Relaxed structures: Im-3m Ta(110) on P21/c Ca3WO6(10-1)

6 cells of Ta(110) on 1 of Ca3WO6(10-1), with [1-1-1] along [010]; the film is strained by +1.9% and −1.3% in the plane and −0.2% along its normal. The learned potential PET-MAD placed the film on the substrate, for up to three pairs of terminations. DFT then relaxed up to 6 Å on each side of the interface, with the rest of the substrate held and the rest of the film rigid, and the same atoms of each slab alone.

The interface (Ca21O42Ta30W7), relaxed in r2SCAN+rVV10:
100
Lattice="5.8114 0 0 0 7.9672 0 0 0 43.2" pbc="T T F"
O 2.368 0.065 6.925
O 1.776 3.937 7.144
O 5.519 5.626 7.109
O 5.461 2.254 7.524
Ca 3.144 6.053 7.568
Ca 0.334 7.88 7.594
Ca 3.102 1.992 7.677
W 0.11 4.008 7.916
O 4.145 4.223 8.735
O 4.168 7.486 9.163
O 0.798 4.117 9.611
O 1.391 7.255 9.626
O 2.544 1.683 9.909
Ca 2.905 3.92 10.575
Ca 5.475 5.964 10.55
W 2.931 7.864 10.553
Ca 0.384 1.937 10.854
O 3.233 6.092 11.256
O 4.498 0.532 11.567
O 4.763 3.485 11.822
O 1.89 0.329 12.168
O 1.604 3.344 12.439
O 0.311 5.707 12.717
Ca 3.253 1.875 13.264
W 0 3.916 13.356
Ca 2.558 5.956 13.449
Ca 0 7.899 13.356
O 5.5 2.125 13.995
O 4.208 4.488 14.274
O 3.922 7.502 14.545
O 1.016 4.33 14.927
O 1.302 7.344 15.198
O 2.595 1.74 15.476
Ca 5.464 5.876 16.023
Ca 2.906 3.933 16.115
W 2.906 7.916 16.115
Ca 0.348 1.99 16.208
O 3.217 6.125 16.755
O 4.51 0.521 17.033
O 4.796 3.536 17.304
O 1.89 0.363 17.686
O 1.604 3.378 17.957
O 0.311 5.741 18.235
Ca 3.253 1.909 18.782
W 0 3.95 18.874
Ca 0 7.933 18.874
Ca 2.558 5.99 18.967
O 5.5 2.159 19.514
O 4.208 4.522 19.792
O 3.922 7.536 20.063
O 1.001 4.347 20.459
O 1.303 7.336 20.696
O 2.566 1.767 21.013
Ca 5.464 5.872 21.567
W 2.879 7.943 21.597
Ca 2.899 3.953 21.652
Ca 0.239 2.148 21.764
O 3.229 6.129 22.191
O 4.504 0.529 22.55
O 4.646 3.486 22.983
O 1.918 0.312 23.217
O 1.441 3.317 23.503
O 0.357 5.772 23.783
Ca 3.228 2.036 24.118
Ca 2.665 6.069 24.341
Ca 0.003 7.924 24.301
W 0.072 4.07 24.63
O 4.033 4.492 25.374
O 5.173 2.134 25.611
O 4.014 7.522 25.737
Ta 0.848 2.965 27.027
Ta 3.677 3.043 27.027
Ta 4.465 5.77 27.032
Ta 2.558 0.318 27.1
Ta 5.492 0.42 27.155
Ta 1.37 5.664 27.214
Ta 5.488 4.353 29.346
Ta 1.611 1.697 29.388
Ta 4.506 1.7 29.389
Ta 2.589 4.345 29.352
Ta 0.618 7.02 29.429
Ta 3.526 7.017 29.405
Ta 2.546 0.353 31.687
Ta 5.452 0.353 31.687
Ta 0.609 3.009 31.687
Ta 3.515 3.009 31.687
Ta 1.578 5.664 31.687
Ta 4.484 5.664 31.687
Ta 1.582 1.684 34.045
Ta 4.487 1.684 34.045
Ta 2.55 4.339 34.045
Ta 5.456 4.339 34.045
Ta 0.613 6.995 34.045
Ta 3.519 6.995 34.045
Ta 2.555 0.358 36.248
Ta 5.461 0.358 36.248
Ta 0.618 3.014 36.248
Ta 3.523 3.014 36.248
Ta 1.586 5.669 36.248
Ta 4.492 5.669 36.248

The strained slab of Im-3m Ta(110) alone (Ta30), relaxed in r2SCAN+rVV10:
30
Lattice="5.8114 0 0 0 7.9672 0 0 0 22.4" pbc="T T F"
Ta 2.568 0.368 6.665
Ta 5.474 0.367 6.665
Ta 0.631 3.023 6.665
Ta 3.537 3.023 6.665
Ta 1.6 5.679 6.666
Ta 4.506 5.679 6.665
Ta 1.6 1.695 8.887
Ta 4.506 1.696 8.887
Ta 2.569 4.351 8.887
Ta 5.474 4.351 8.887
Ta 0.632 7.007 8.887
Ta 3.537 7.007 8.887
Ta 2.569 0.368 11.201
Ta 5.475 0.368 11.201
Ta 0.632 3.024 11.201
Ta 3.538 3.024 11.201
Ta 1.601 5.679 11.201
Ta 4.506 5.679 11.201
Ta 1.604 1.699 13.56
Ta 4.51 1.699 13.56
Ta 2.573 4.354 13.56
Ta 5.479 4.354 13.56
Ta 0.636 7.01 13.56
Ta 3.541 7.01 13.56
Ta 2.578 0.373 15.762
Ta 5.483 0.373 15.762
Ta 0.64 3.029 15.762
Ta 3.546 3.029 15.762
Ta 1.609 5.684 15.762
Ta 4.515 5.684 15.762

The interface (Ca21O42Ta30W7), relaxed in r2SCAN+rVV10:
100
Lattice="5.8114 0 0 0 7.9672 0 0 0 43.2" pbc="T T F"
O 4.679 3.481 6.602
O 1.676 3.552 7.209
O 0.28 5.779 7.571
W 0.022 3.929 7.871
Ca 3.292 2.327 8.141
Ca 5.709 7.863 8.212
Ca 2.484 5.66 8.398
O 5.578 2.057 8.601
O 4.195 4.346 9.088
O 3.703 7.559 9.054
O 1.029 4.245 9.697
O 1.217 7.358 9.935
O 2.586 1.754 10.232
Ca 5.485 5.728 10.715
Ca 0.319 2.082 10.805
W 2.876 7.927 10.808
Ca 2.878 3.923 10.92
O 3.211 6.125 11.391
O 4.505 0.484 11.652
O 4.776 3.496 12.05
O 1.89 0.329 12.394
O 1.604 3.344 12.665
O 0.311 5.707 12.944
Ca 3.253 1.875 13.491
W 0 3.916 13.583
Ca 0 7.899 13.583
Ca 2.558 5.956 13.675
O 5.5 2.125 14.222
O 4.208 4.488 14.5
O 3.922 7.502 14.771
O 1.016 4.33 15.153
O 1.302 7.344 15.424
O 2.595 1.74 15.703
Ca 5.464 5.876 16.25
Ca 2.906 3.933 16.342
W 2.906 7.916 16.342
Ca 0.348 1.99 16.434
O 3.217 6.125 16.981
O 4.51 0.521 17.259
O 4.796 3.536 17.53
O 1.89 0.363 17.912
O 1.604 3.378 18.183
O 0.311 5.741 18.462
Ca 3.253 1.909 19.009
W 0 3.95 19.101
Ca 0 7.933 19.101
Ca 2.558 5.99 19.193
O 5.5 2.159 19.74
O 4.208 4.522 20.018
O 3.922 7.536 20.289
O 0.997 4.348 20.699
O 1.29 7.38 20.928
O 2.587 1.77 21.233
Ca 2.92 3.935 21.824
Ca 5.46 5.936 21.751
W 2.888 7.94 21.844
Ca 0.298 2.057 21.953
O 3.205 6.115 22.412
O 4.501 0.517 22.822
O 4.664 3.489 23.239
O 1.882 0.349 23.435
O 1.57 3.376 23.692
O 0.22 5.78 23.985
Ca 3.256 1.985 24.434
Ca 2.632 5.909 24.548
Ca 0.032 7.945 24.616
W 0.068 3.99 24.683
O 5.348 2.194 25.588
O 4.18 4.657 25.941
O 1.329 4.847 26.149
Ta 5.705 3.712 27.341
Ta 4.846 1.065 27.405
Ta 2.782 3.752 27.392
Ta 4.008 6.424 27.449
Ta 2.036 1.093 27.478
Ta 1.014 6.438 27.499
Ta 0.985 2.426 29.701
Ta 3.882 2.43 29.688
Ta 1.932 5.074 29.726
Ta 4.842 5.094 29.723
Ta 2.924 7.748 29.713
Ta 5.804 7.758 29.76
Ta 1.944 1.108 32.025
Ta 4.849 1.108 32.025
Ta 0.007 3.764 32.025
Ta 2.912 3.764 32.025
Ta 0.975 6.42 32.025
Ta 3.881 6.42 32.025
Ta 0.979 2.439 34.383
Ta 3.885 2.439 34.383
Ta 1.948 5.095 34.383
Ta 4.853 5.095 34.383
Ta 0.011 7.75 34.383
Ta 2.916 7.75 34.383
Ta 1.952 1.113 36.586
Ta 4.858 1.113 36.586
Ta 0.015 3.769 36.586
Ta 2.921 3.769 36.586
Ta 0.984 6.425 36.586
Ta 3.89 6.425 36.586
